Relaxed structures from a DFT study of O on As's site in InGaAs2 (P-4m2)

They can include metastable forms and reference structures, such as a clean host or a free molecule. Learned potentials proposed many of the starting structures, and made any amorphous part.

A periodic cell (As127Ga64In64O, charge +1), relaxed in HSE06:
256
Lattice="-16.6389 0 11.8528 16.6389 0 11.8528 0 16.6389 -11.8528" pbc="T T T"
As -0.002 14.687 -10.245
Ga -2.081 14.567 -8.882
As 2.1 16.616 -7.49
In 0 8.313 -5.919
In -4.163 12.483 -5.927
In -0.007 12.479 -5.932
In 4.213 16.626 -5.886
As -4.141 14.595 -4.378
As -0.003 14.57 -4.354
As -0.006 6.228 -4.319
As -4.156 10.401 -4.331
As -0.001 10.399 -4.333
As 4.153 10.392 -4.329
As 4.161 14.537 -4.322
As 8.318 14.548 -4.334
As -8.324 14.564 -4.334
Ga -6.237 10.406 -2.965
Ga -2.077 10.399 -2.961
Ga 2.073 10.393 -2.962
Ga -6.227 14.576 -2.99
Ga -2.083 14.565 -2.979
Ga 2.069 14.563 -2.967
Ga 6.246 14.554 -2.956
Ga -2.076 6.238 -2.95
Ga 2.032 6.198 -2.897
As -2.081 8.313 -1.586
As 2.074 8.306 -1.582
As -6.231 12.494 -1.612
As -2.079 12.483 -1.604
As 2.073 12.477 -1.6
As 6.239 12.475 -1.592
As -2.081 16.637 -1.599
As 2.074 16.637 -1.594
As 6.229 16.636 -1.593
As 10.359 16.631 -1.616
As 1.983 4.088 -1.479
In 4.147 4.189 -0.007
In -0.003 8.234 0.008
In -8.32 8.321 0.003
In -4.164 8.32 0.004
In 4.165 8.334 -0.005
In -0.004 12.447 -0.001
In -8.311 12.477 -0.011
In -4.158 12.482 -0.008
In 4.154 12.486 -0.003
In 8.319 12.478 0.003
In 12.475 12.479 0.004
In -12.492 16.61 -0.007
In -8.317 16.633 -0.009
In -4.16 16.637 -0.003
In -0.006 16.63 0.003
In 8.302 16.636 0.007
In 12.421 16.631 -0.025
In -0.159 0.237 0.13
In -0.159 3.924 0.13
O -0.6 2.08 1.268
As -4.193 2.08 1.543
As -0.002 6.113 1.608
As -8.324 6.243 1.6
As -4.159 6.235 1.591
As 8.329 6.244 1.589
As 4.182 6.251 1.593
As -0.003 10.346 1.587
As -12.483 10.393 1.595
As -8.321 10.402 1.596
As -4.161 10.404 1.592
As 4.156 10.406 1.595
As 8.318 10.398 1.596
As 12.478 10.396 1.592
As -12.457 14.549 1.593
As 0 14.539 1.589
As -8.309 14.556 1.589
As -4.155 14.558 1.592
As 4.156 14.56 1.598
As 8.315 14.556 1.6
As 12.48 14.565 1.591
Ga -1.963 2.08 2.637
Ga 2.105 6.243 2.936
Ga -14.534 14.557 2.936
Ga -10.405 6.239 2.97
Ga -6.239 6.244 2.959
Ga -2.081 6.232 2.971
Ga 6.261 6.249 2.966
Ga -10.404 10.389 2.966
Ga -6.239 10.402 2.964
Ga -2.081 10.395 2.959
Ga 2.075 10.395 2.959
Ga 6.235 10.411 2.966
Ga 10.4 10.398 2.964
Ga 14.558 10.404 2.959
Ga -10.378 14.55 2.966
Ga -6.231 14.556 2.961
Ga -2.076 14.555 2.961
Ga 2.075 14.556 2.963
Ga 6.234 14.561 2.97
Ga 10.4 14.556 2.959
Ga 2.593 2.08 3.275
As -2.019 0.079 4.206
As -2.02 4.082 4.206
As -6.234 4.159 4.321
As 6.265 4.167 4.337
As -10.416 8.311 4.347
As -6.242 8.321 4.33
As -2.084 8.315 4.327
As 2.073 8.308 4.324
As 6.24 8.328 4.331
As 10.403 8.319 4.334
As -14.565 12.491 4.324
As -10.399 12.472 4.331
As -6.235 12.481 4.334
As -2.076 12.477 4.332
As 2.075 12.476 4.333
As 6.223 12.488 4.347
As 10.397 12.478 4.33
As 14.555 12.485 4.327
As -10.374 16.632 4.337
As -6.231 16.636 4.327
As -2.074 16.637 4.329
As 2.1 4.184 4.363
In -8.314 0.002 5.923
In -4.109 0.041 5.851
In -0.031 0.027 5.918
In -4.109 4.12 5.851
In -0.031 4.134 5.918
In -12.486 4.157 5.935
In -8.314 4.159 5.924
In 8.342 4.168 5.936
In -8.324 8.316 5.924
In -4.163 8.317 5.926
In -0.007 8.321 5.921
In 4.157 8.331 5.919
In 8.321 8.329 5.924
In 12.485 8.319 5.93
In -12.482 12.468 5.919
In -8.318 12.47 5.924
In -4.154 12.481 5.93
In 0 12.486 5.934
In 8.315 12.483 5.924
In -8.297 16.632 5.936
In -4.154 16.632 5.921
In 4.213 4.174 5.967
In -12.5 8.295 5.951
In 4.139 12.504 5.951
As -12.5 2.08 7.538
As -8.325 2.08 7.519
As -4.148 2.08 7.499
As -0.001 2.08 7.531
As 4.166 2.08 7.535
As 8.313 2.08 7.517
As 12.459 2.08 7.503
As -8.324 6.236 7.518
As -4.141 6.205 7.475
As -0.003 6.229 7.499
As 12.484 6.237 7.53
As 4.161 6.262 7.531
As 8.318 6.252 7.519
As -8.319 10.395 7.521
As -4.156 10.399 7.522
As -0.001 10.401 7.52
As 4.153 10.408 7.524
As 8.32 10.405 7.521
As -4.155 14.563 7.53
As -0.006 14.572 7.534
As -12.518 6.211 7.565
As 4.121 14.589 7.565
Ga -14.573 2.08 8.918
Ga -10.409 2.08 8.886
Ga -6.237 2.08 8.873
Ga -2.089 2.08 8.893
Ga 2.081 2.08 8.9
Ga 6.247 2.08 8.902
Ga 10.388 2.08 8.883
Ga 14.526 2.08 8.87
Ga -10.407 6.237 8.889
Ga -6.227 6.223 8.862
Ga -2.083 6.235 8.874
Ga 2.069 6.237 8.885
Ga 6.246 6.246 8.897
Ga 10.395 6.253 8.884
Ga -10.399 10.4 8.886
Ga -6.237 10.394 8.888
Ga -2.077 10.401 8.892
Ga 2.073 10.406 8.891
Ga 6.24 10.4 8.886
Ga -6.244 14.546 8.884
Ga -2.076 14.562 8.903
Ga 6.232 14.562 8.889
Ga 2.032 14.602 8.956
As -6.236 0.005 10.246
As -6.236 4.156 10.246
As 10.359 4.168 10.237
As -6.231 8.305 10.241
As -2.079 8.316 10.249
As -10.408 0.004 10.259
As 14.517 4.135 10.262
As -10.408 4.157 10.259
As -2.081 4.163 10.253
As 2.074 4.163 10.259
As 6.229 4.164 10.26
As -10.397 8.32 10.254
As 2.073 8.323 10.253
As 6.239 8.324 10.261
As 10.398 8.327 10.259
As -6.241 12.473 10.259
As -2.081 12.486 10.267
As 2.074 12.493 10.271
As 6.242 12.48 10.254
In -8.317 4.167 11.844
In -4.16 4.163 11.85
In 12.421 4.168 11.828
In -8.311 8.322 11.842
In -4.158 8.318 11.845
In 4.154 8.314 11.85
In 4.165 12.466 11.848
In 4.152 -0.001 11.857
In -0.006 4.17 11.855
In 4.152 4.161 11.857
In 8.302 4.164 11.859
In -0.004 8.352 11.852
In -0.003 12.566 11.861
As -12.346 2.08 13.418
As -8.266 2.08 13.433
As -4.141 2.08 13.442
As 0.005 2.08 13.443
As 4.158 2.08 13.449
As 8.314 2.08 13.448
As -4.155 6.242 13.445
As 0 6.261 13.442
As -0.003 10.454 13.44
As 4.156 6.24 13.451
Ga -10.292 2.08 14.843
Ga -6.204 2.08 14.82
Ga -2.068 2.08 14.816
Ga 2.08 2.08 14.818
Ga 6.235 2.08 14.822
Ga 10.395 2.08 14.814
Ga -6.231 6.243 14.814
Ga -2.076 6.244 14.814
Ga 2.075 6.243 14.816
Ga 2.074 10.405 14.812
As 2.078 -0.001 16.185
As 6.236 0.002 16.192
As 10.405 0.001 16.174
As -6.231 4.164 16.18
As -2.074 4.162 16.182
As 2.078 4.162 16.185
As 6.236 4.159 16.192
As -2.076 8.323 16.185
As 2.075 8.323 16.186
In 0 0.008 17.783
In 4.153 0.003 17.788
In -4.154 4.168 17.774
In 0 4.153 17.783
As -0.009 2.08 19.387
As -2.121 0.026 22.115
As 1.982 0.073 22.227

A periodic cell (As127Ga64In64O, charge +1), relaxed in DD-r2SCAN (8% exact exchange):
256
Lattice="-16.5781 0 11.8196 16.5781 0 11.8196 0 16.5781 -11.8196" pbc="T T T"
As -0.002 14.631 -10.212
Ga -2.074 14.513 -8.857
As 2.087 16.558 -7.478
In -0.001 8.282 -5.901
In -4.149 12.436 -5.91
In -0.008 12.432 -5.914
In 4.194 16.566 -5.872
As -4.128 14.54 -4.361
As -0.007 6.205 -4.302
As -4.142 10.362 -4.314
As -0.002 10.36 -4.316
As 4.137 10.353 -4.313
As -8.295 14.51 -4.318
As -0.004 14.516 -4.337
As 4.143 14.485 -4.307
As 8.286 14.494 -4.317
Ga -6.216 10.367 -2.956
Ga -2.071 10.36 -2.951
Ga 2.065 10.355 -2.953
Ga 6.216 10.362 -2.958
Ga -6.206 14.522 -2.981
Ga -2.076 14.511 -2.97
Ga 2.06 14.509 -2.958
Ga -2.069 6.213 -2.938
Ga 2.023 6.175 -2.888
Ga 6.221 14.501 -2.948
As -2.074 8.283 -1.584
As 2.066 8.277 -1.58
As -6.209 12.448 -1.61
As -2.072 12.438 -1.603
As 2.065 12.431 -1.598
As 6.214 12.43 -1.591
As -2.075 16.576 -1.597
As 2.065 16.576 -1.593
As 6.206 16.575 -1.592
As 10.322 16.57 -1.613
As 1.975 4.072 -1.477
In 4.132 4.174 -0.007
In -0.004 8.203 0.009
In -8.291 8.29 0.003
In -4.15 8.29 0.005
In 4.149 8.303 -0.003
In -8.282 12.431 -0.01
In -4.144 12.436 -0.007
In -0.005 12.401 0
In 4.138 12.44 -0.002
In 8.287 12.432 0.003
In 12.428 12.433 0.005
In -12.446 16.549 -0.007
In -8.287 16.571 -0.008
In -4.146 16.576 -0.002
In -0.007 16.569 0.004
In 8.271 16.574 0.007
In 12.377 16.57 -0.023
In -0.153 0.238 0.137
In -0.153 3.906 0.137
O -0.592 2.072 1.28
As -4.177 2.072 1.545
As -0.002 6.091 1.608
As -8.295 6.22 1.6
As -4.145 6.212 1.591
As 4.165 6.227 1.593
As 8.298 6.221 1.589
As -0.005 10.307 1.587
As -12.438 10.354 1.595
As -8.292 10.363 1.596
As -4.147 10.366 1.593
As 4.14 10.368 1.595
As 8.286 10.36 1.596
As 12.431 10.357 1.593
As -12.413 14.495 1.593
As -8.28 14.502 1.589
As -4.141 14.504 1.592
As -0.001 14.485 1.589
As 4.14 14.506 1.598
As 8.283 14.503 1.6
As 12.433 14.51 1.591
Ga -1.959 2.072 2.64
Ga 2.096 6.22 2.93
Ga -14.482 14.503 2.929
Ga -10.367 6.215 2.963
Ga -6.217 6.221 2.951
Ga -2.074 6.21 2.963
Ga 6.237 6.226 2.958
Ga -10.367 10.35 2.958
Ga -6.217 10.364 2.956
Ga -2.074 10.357 2.952
Ga 2.066 10.356 2.951
Ga 6.211 10.372 2.958
Ga 10.361 10.359 2.956
Ga 14.504 10.365 2.952
Ga -10.341 14.496 2.958
Ga -6.21 14.503 2.954
Ga -2.069 14.502 2.954
Ga 2.067 14.502 2.956
Ga 6.211 14.507 2.963
Ga 10.361 14.502 2.951
Ga 2.566 2.072 3.252
As -2.013 0.077 4.193
As -2.013 4.068 4.193
As -6.212 4.144 4.307
As 2.087 4.164 4.342
As 6.24 4.152 4.321
As -10.379 8.28 4.332
As -6.221 8.29 4.315
As -2.078 8.284 4.312
As 2.065 8.277 4.309
As 6.216 8.297 4.316
As 10.365 8.287 4.319
As -14.513 12.445 4.309
As -10.362 12.426 4.316
As -6.214 12.435 4.319
As -2.07 12.431 4.317
As 2.066 12.43 4.318
As 6.199 12.442 4.332
As 10.358 12.432 4.315
As 14.5 12.438 4.312
As -10.338 16.571 4.321
As -6.209 16.575 4.313
As -2.067 16.576 4.314
In -4.095 0.04 5.837
In -4.095 4.104 5.837
In -8.284 0.001 5.908
In -0.032 0.026 5.903
In -12.442 4.142 5.919
In -8.284 4.143 5.908
In -0.032 4.119 5.903
In 4.194 4.156 5.947
In 8.31 4.152 5.92
In 12.439 4.152 5.907
In -12.455 8.264 5.936
In -8.294 8.285 5.908
In -4.149 8.286 5.91
In -0.008 8.291 5.905
In 4.141 8.301 5.903
In 8.29 8.298 5.908
In 12.438 8.287 5.915
In -12.437 12.422 5.903
In -8.288 12.424 5.908
In -4.14 12.435 5.915
In -0.001 12.441 5.918
In 8.284 12.437 5.908
In 4.123 12.459 5.936
In -8.268 16.571 5.92
In -4.139 16.571 5.907
As -12.455 2.072 7.521
As -8.295 2.072 7.503
As -4.134 2.072 7.483
As -0.003 2.072 7.515
As 4.148 2.072 7.517
As 8.282 2.072 7.501
As 12.414 2.072 7.489
As -12.474 6.187 7.549
As -8.295 6.213 7.502
As -4.128 6.182 7.459
As -0.004 6.207 7.482
As 4.143 6.238 7.512
As 8.286 6.228 7.502
As 12.438 6.213 7.515
As -8.289 10.356 7.504
As -4.142 10.36 7.505
As -0.002 10.363 7.503
As 4.137 10.369 7.507
As 8.289 10.366 7.504
As -4.14 14.51 7.515
As -0.007 14.518 7.518
As 4.104 14.535 7.549
Ga -6.216 2.072 8.849
Ga 14.473 2.072 8.849
Ga -6.206 6.2 8.838
Ga -2.076 6.211 8.85
Ga -14.521 2.072 8.894
Ga -10.372 2.072 8.861
Ga -2.082 2.072 8.869
Ga 2.071 2.072 8.876
Ga 6.222 2.072 8.877
Ga 10.349 2.072 8.859
Ga -10.37 6.214 8.865
Ga 2.06 6.213 8.861
Ga 6.221 6.221 8.871
Ga 10.356 6.229 8.861
Ga -6.216 10.355 8.864
Ga -2.071 10.362 8.868
Ga 2.065 10.367 8.867
Ga 6.216 10.361 8.862
Ga -6.222 14.493 8.861
Ga -2.069 14.509 8.881
Ga 2.023 14.547 8.932
Ga 6.208 14.508 8.865
As -10.37 0.003 10.227
As -6.214 0.004 10.215
As -10.37 4.142 10.227
As -6.214 4.14 10.215
As -2.075 4.147 10.222
As 2.065 4.147 10.227
As 6.206 4.148 10.228
As 14.469 4.119 10.235
As 10.322 4.152 10.206
As -10.36 8.289 10.222
As -6.209 8.274 10.209
As -2.072 8.285 10.217
As 2.065 8.291 10.222
As 6.214 8.292 10.228
As 10.359 8.296 10.227
As -6.219 12.427 10.227
As -2.074 12.44 10.235
As 2.066 12.446 10.239
As 6.218 12.433 10.222
In 4.136 -0.001 11.824
In -4.146 4.147 11.817
In 4.136 4.146 11.824
In 8.271 4.148 11.827
In -8.287 4.151 11.812
In -0.007 4.154 11.823
In 12.377 4.153 11.796
In -8.282 8.292 11.81
In -4.144 8.287 11.813
In -0.005 8.322 11.82
In 4.138 8.283 11.817
In 4.149 12.419 11.816
In -0.004 12.52 11.828
As -12.308 2.072 13.383
As -8.239 2.072 13.401
As -4.127 2.072 13.409
As 0.004 2.072 13.41
As 4.142 2.072 13.416
As 8.283 2.072 13.415
As -4.141 6.218 13.412
As -0.001 6.238 13.409
As 4.14 6.217 13.418
As -0.005 10.415 13.406
Ga -10.258 2.072 14.802
Ga -6.184 2.072 14.779
Ga -2.062 2.072 14.775
Ga 2.072 2.072 14.777
Ga 6.211 2.072 14.781
Ga 10.357 2.072 14.773
Ga -6.21 6.22 14.773
Ga -2.069 6.221 14.774
Ga 2.067 6.22 14.776
Ga 2.066 10.366 14.771
As 2.069 -0.002 16.137
As 6.213 0.001 16.144
As 10.366 0.001 16.126
As -6.209 4.148 16.133
As -2.067 4.147 16.134
As 2.069 4.146 16.137
As 6.213 4.143 16.144
As -2.07 8.292 16.137
As 2.066 8.292 16.138
In 0 0.007 17.734
In 4.136 0.003 17.739
In 0 4.137 17.734
As -0.01 2.072 19.338
As -2.109 0.026 22.054
As 1.975 0.072 22.162

A periodic cell (As127Ga64In64O, charge +1), relaxed in r2SCAN:
256
Lattice="-16.6122 0 11.8448 16.6122 0 11.8448 0 16.6122 -11.8448" pbc="T T T"
As -0.002 14.661 -10.232
Ga -2.079 14.542 -8.875
As 2.091 16.593 -7.496
In -0.001 8.299 -5.914
In -4.157 12.462 -5.922
In -0.008 12.457 -5.927
In 4.202 16.601 -5.886
As -4.136 14.57 -4.369
As -0.007 6.217 -4.31
As -4.15 10.383 -4.322
As -0.002 10.381 -4.324
As 4.146 10.375 -4.321
As -8.312 14.54 -4.326
As -0.004 14.546 -4.345
As 4.152 14.515 -4.316
As 8.303 14.524 -4.326
Ga -6.228 10.388 -2.962
Ga -2.075 10.381 -2.958
Ga 2.069 10.377 -2.959
Ga 6.229 10.383 -2.964
Ga -2.081 14.541 -2.976
Ga 2.065 14.539 -2.965
Ga 6.234 14.532 -2.955
Ga -6.219 14.552 -2.987
Ga -2.073 6.226 -2.944
Ga 2.027 6.188 -2.894
As -2.078 8.3 -1.589
As 2.07 8.294 -1.585
As -6.222 12.474 -1.615
As -2.076 12.463 -1.607
As 2.069 12.457 -1.603
As 6.227 12.456 -1.596
As -2.079 16.61 -1.602
As 2.069 16.61 -1.597
As 6.218 16.609 -1.596
As 10.343 16.604 -1.617
As 1.979 4.081 -1.482
In 4.141 4.182 -0.007
In -0.004 8.22 0.008
In -8.308 8.307 0.003
In -4.159 8.307 0.005
In 4.157 8.32 -0.004
In -0.005 12.426 0
In -8.299 12.456 -0.01
In -4.152 12.461 -0.007
In 4.146 12.466 -0.003
In 8.305 12.458 0.003
In 12.454 12.458 0.005
In -12.472 16.583 -0.007
In -8.305 16.605 -0.008
In -4.155 16.61 -0.002
In -0.007 16.603 0.004
In 8.289 16.609 0.007
In 12.403 16.604 -0.023
In -0.153 0.239 0.139
In -0.153 3.914 0.139
O -0.59 2.076 1.288
As -4.186 2.076 1.549
As 4.279 2.077 1.568
As -0.002 6.104 1.613
As -8.312 6.232 1.604
As -4.153 6.225 1.596
As 4.174 6.241 1.597
As 8.315 6.233 1.593
As -0.005 10.328 1.591
As -12.464 10.375 1.599
As -8.309 10.384 1.601
As -4.155 10.387 1.597
As 4.148 10.39 1.599
As 8.303 10.381 1.601
As 12.457 10.378 1.597
As -12.438 14.525 1.597
As -8.297 14.532 1.593
As -4.149 14.534 1.597
As -0.001 14.515 1.594
As 4.149 14.536 1.602
As 8.3 14.533 1.604
As 12.459 14.54 1.596
Ga -1.963 2.076 2.647
Ga 2.101 6.233 2.936
Ga -14.511 14.532 2.936
Ga -10.389 6.228 2.969
Ga -6.23 6.233 2.958
Ga -2.079 6.223 2.969
Ga 6.25 6.239 2.964
Ga -10.389 10.371 2.965
Ga -6.23 10.385 2.963
Ga -2.079 10.379 2.958
Ga 2.07 10.378 2.957
Ga 6.223 10.394 2.965
Ga 10.382 10.38 2.963
Ga 14.534 10.387 2.958
Ga -10.362 14.526 2.964
Ga -6.222 14.533 2.96
Ga -2.074 14.532 2.961
Ga 2.071 14.532 2.962
Ga 6.223 14.537 2.969
Ga 10.383 14.532 2.958
Ga 2.566 2.077 3.255
As -2.018 0.076 4.201
As -2.018 4.077 4.201
As -6.225 4.152 4.315
As 2.091 4.172 4.349
As 6.253 4.161 4.329
As -10.401 8.297 4.34
As -6.233 8.308 4.324
As -2.082 8.302 4.32
As 2.069 8.295 4.317
As 6.229 8.314 4.324
As 10.386 8.304 4.327
As -14.543 12.47 4.317
As -10.383 12.451 4.324
As -6.226 12.461 4.327
As -2.074 12.456 4.325
As 2.07 12.456 4.327
As 6.212 12.468 4.34
As 10.379 12.458 4.324
As 14.53 12.464 4.32
As -10.359 16.605 4.329
As -6.221 16.609 4.321
As -2.071 16.61 4.322
In -4.103 0.04 5.85
In -4.103 4.113 5.85
In -8.302 0.001 5.92
In -0.032 0.026 5.916
In -0.032 4.127 5.916
In -12.467 4.15 5.932
In -8.302 4.152 5.92
In 8.328 4.16 5.933
In 12.465 4.16 5.919
In -12.481 8.281 5.948
In -8.311 8.303 5.921
In -4.157 8.304 5.923
In -0.008 8.308 5.918
In 4.15 8.318 5.915
In 8.307 8.315 5.921
In 12.464 8.304 5.927
In -12.463 12.447 5.915
In -8.305 12.45 5.921
In -4.148 12.461 5.927
In -0.001 12.466 5.931
In 4.131 12.484 5.948
In 8.301 12.463 5.921
In -8.285 16.605 5.933
In -4.147 16.605 5.919
In 4.202 4.164 5.959
As -12.481 2.076 7.538
As -8.313 2.076 7.52
As -4.143 2.076 7.5
As -0.003 2.076 7.532
As 4.157 2.076 7.534
As 8.299 2.076 7.518
As 12.44 2.076 7.506
As -8.312 6.225 7.519
As -4.136 6.195 7.476
As -0.004 6.22 7.499
As 8.303 6.241 7.519
As 12.464 6.225 7.532
As 4.152 6.25 7.529
As -8.306 10.378 7.521
As -4.15 10.382 7.522
As -0.002 10.384 7.52
As 4.146 10.391 7.524
As 8.306 10.388 7.521
As -4.148 14.54 7.532
As -0.007 14.548 7.535
As -12.5 6.2 7.566
As 4.113 14.565 7.566
Ga -14.55 2.076 8.913
Ga -10.394 2.076 8.88
Ga -6.229 2.076 8.868
Ga -2.087 2.076 8.888
Ga 2.076 2.076 8.894
Ga 6.235 2.076 8.896
Ga 10.371 2.076 8.878
Ga 14.504 2.076 8.868
Ga -10.392 6.227 8.884
Ga -6.219 6.213 8.857
Ga -2.081 6.224 8.869
Ga 2.065 6.226 8.88
Ga 6.234 6.234 8.89
Ga 10.377 6.242 8.88
Ga -6.228 10.377 8.883
Ga -2.075 10.384 8.887
Ga 2.069 10.389 8.886
Ga 6.229 10.382 8.881
Ga -6.235 14.523 8.88
Ga -2.073 14.539 8.901
Ga 6.22 14.538 8.884
Ga 2.027 14.577 8.951
As -10.392 0.003 10.248
As -6.227 0.004 10.236
As -6.227 4.149 10.236
As -10.392 4.15 10.247
As -2.079 4.155 10.243
As 2.069 4.155 10.248
As 6.218 4.156 10.249
As 10.343 4.161 10.227
As -10.381 8.306 10.243
As -6.222 8.291 10.23
As -2.076 8.302 10.238
As 2.069 8.308 10.242
As 6.227 8.309 10.249
As 10.381 8.313 10.248
As -6.232 12.452 10.248
As 6.231 12.459 10.243
As 14.499 4.127 10.256
As -2.078 12.465 10.256
As 2.07 12.471 10.26
In 4.144 -0.001 11.849
In -8.305 4.16 11.837
In -4.155 4.155 11.843
In -0.007 4.163 11.848
In 4.144 4.154 11.849
In 12.403 4.161 11.822
In -8.299 8.309 11.835
In -4.153 8.304 11.838
In -0.005 8.339 11.845
In 4.146 8.299 11.842
In 4.157 12.445 11.841
In 8.289 4.157 11.852
In -0.004 12.546 11.853
As -8.256 2.076 13.43
As -4.136 2.076 13.439
As 0.004 2.076 13.44
As 4.151 2.076 13.445
As 8.299 2.076 13.445
As -4.149 6.231 13.441
As 4.149 6.229 13.447
As -0.001 6.251 13.438
As -0.005 10.437 13.436
Ga -10.28 2.076 14.834
Ga -6.196 2.076 14.811
Ga -2.067 2.076 14.807
Ga 2.076 2.076 14.808
Ga 6.224 2.076 14.812
Ga 10.378 2.076 14.805
Ga -6.222 6.232 14.805
Ga -2.074 6.233 14.805
Ga 2.071 6.233 14.807
Ga 2.07 10.387 14.802
As 2.074 -0.002 16.17
As 6.225 0.002 16.177
As 10.387 0.001 16.16
As -6.221 4.156 16.166
As -2.071 4.155 16.167
As 2.074 4.155 16.17
As 6.225 4.151 16.177
As -2.074 8.309 16.17
As 2.07 8.309 16.171
In 0 0.008 17.772
In 4.145 0.003 17.777
In 0 4.145 17.772
As -0.009 2.076 19.38
As -2.113 0.026 22.101
As 1.979 0.072 22.208
